Relaxed structures: Cu(111) on YF3(001) (β-YF3 structure)

The metal film is strained to fit the substrate, and the learned potential PET-MAD placed it. DFT then relaxed the substrate's upper half and the film's two nearest planes, with the rest of the film rigid.

The substrate's slab alone (48 F and 16 Y atoms), relaxed in r2SCAN+rVV10:
64
Lattice="6.3644 6.8384 0 -6.3644 6.8384 0 0 0 27.3901" pbc="T T F"
F 2.521 3.185 5.501
F -3.842 7.071 5.5
F 2.522 7.071 5.5
F 2.521 10.023 5.501
F 0.271 5.128 6.167
F 0.271 11.967 6.167
Y -2.383 8.547 6.3
Y 3.981 8.547 6.3
Y -3.988 5.128 6.665
Y 2.376 5.128 6.665
F -0.283 1.709 6.825
F -0.283 8.548 6.825
F -2.026 3.858 6.897
F -2.026 6.398 6.897
F 4.338 6.398 6.897
F -2.026 10.697 6.897
F 1.156 3.779 8.04
F -5.208 6.478 8.039
F 1.156 6.478 8.039
F 1.156 10.618 8.04
Y -0.738 5.129 8.245
F -3.347 8.548 8.199
F 3.018 8.548 8.199
Y -0.738 11.967 8.245
Y 0.832 1.71 8.853
Y 0.832 8.548 8.853
F -3.043 5.129 8.955
F 3.321 5.129 8.955
F -1.056 2.987 9.094
F -1.056 7.271 9.094
F 5.308 7.271 9.094
F -1.056 9.825 9.094
F 2.146 2.99 10.251
F -4.218 7.268 10.251
F 2.146 7.268 10.251
F 2.146 9.828 10.251
F 0.238 5.129 10.382
F 0.238 11.967 10.382
Y -2.376 8.548 10.508
Y 3.988 8.548 10.508
F -0.163 1.709 11.141
Y -3.9 5.129 11.101
Y 2.464 5.129 11.101
F -0.163 8.548 11.141
F -1.998 3.786 11.297
F -1.998 6.471 11.297
F 4.366 6.471 11.297
F -1.998 10.625 11.297
F 1.178 3.856 12.462
F -5.187 6.401 12.461
F 1.178 6.401 12.461
F -3.46 8.548 12.525
F 2.905 8.548 12.525
F 1.178 10.694 12.462
Y -0.783 5.128 12.679
Y -0.783 11.967 12.679
Y 0.797 1.709 13.042
Y 0.797 8.548 13.042
F -2.886 5.129 13.181
F 3.479 5.129 13.181
F -0.657 3.185 13.842
F -0.657 7.071 13.843
F 5.708 7.071 13.843
F -0.657 10.024 13.842

The strained film alone (60 Cu atoms), relaxed in r2SCAN+rVV10:
60
Lattice="6.3644 6.8384 0 -6.3644 6.8384 0 0 0 27.3901" pbc="T T F"
Cu 0.774 1.197 16.206
Cu -3.044 3.476 16.206
Cu -0.498 3.476 16.206
Cu 2.047 3.476 16.206
Cu -4.317 5.756 16.206
Cu -1.771 5.756 16.206
Cu 0.774 5.756 16.206
Cu 3.32 5.756 16.206
Cu -3.044 8.035 16.206
Cu -0.499 8.035 16.206
Cu 2.047 8.035 16.206
Cu 4.593 8.035 16.206
Cu -1.771 10.315 16.206
Cu 0.774 10.315 16.206
Cu -0.498 12.594 16.206
Cu -0.499 1.982 18.2
Cu -1.772 4.261 18.2
Cu 0.774 4.261 18.2
Cu 3.32 4.261 18.2
Cu -5.59 6.541 18.2
Cu -3.045 6.541 18.2
Cu -0.499 6.541 18.2
Cu 2.047 6.541 18.2
Cu 4.593 6.541 18.2
Cu -4.318 8.82 18.2
Cu -1.772 8.82 18.2
Cu 0.774 8.82 18.2
Cu 3.32 8.82 18.2
Cu -0.499 11.1 18.2
Cu 2.047 11.1 18.2
Cu -1.771 2.767 20.212
Cu 0.775 2.767 20.212
Cu -3.044 5.047 20.212
Cu -0.498 5.047 20.212
Cu 2.047 5.047 20.212
Cu 4.593 5.047 20.212
Cu -4.317 7.326 20.212
Cu -1.771 7.326 20.212
Cu 0.775 7.326 20.212
Cu 3.32 7.326 20.212
Cu 5.866 7.326 20.212
Cu -3.044 9.606 20.212
Cu -0.498 9.606 20.212
Cu 2.047 9.605 20.212
Cu 0.775 11.885 20.212
Cu 0.775 1.247 22.268
Cu -3.044 3.527 22.268
Cu -0.498 3.527 22.268
Cu 2.047 3.527 22.268
Cu -4.317 5.806 22.268
Cu -1.771 5.806 22.268
Cu 0.775 5.806 22.268
Cu 3.32 5.806 22.268
Cu -3.044 8.086 22.268
Cu -0.498 8.086 22.268
Cu 2.047 8.086 22.268
Cu 4.593 8.086 22.268
Cu -1.771 10.365 22.268
Cu 0.775 10.365 22.268
Cu -0.498 12.645 22.268
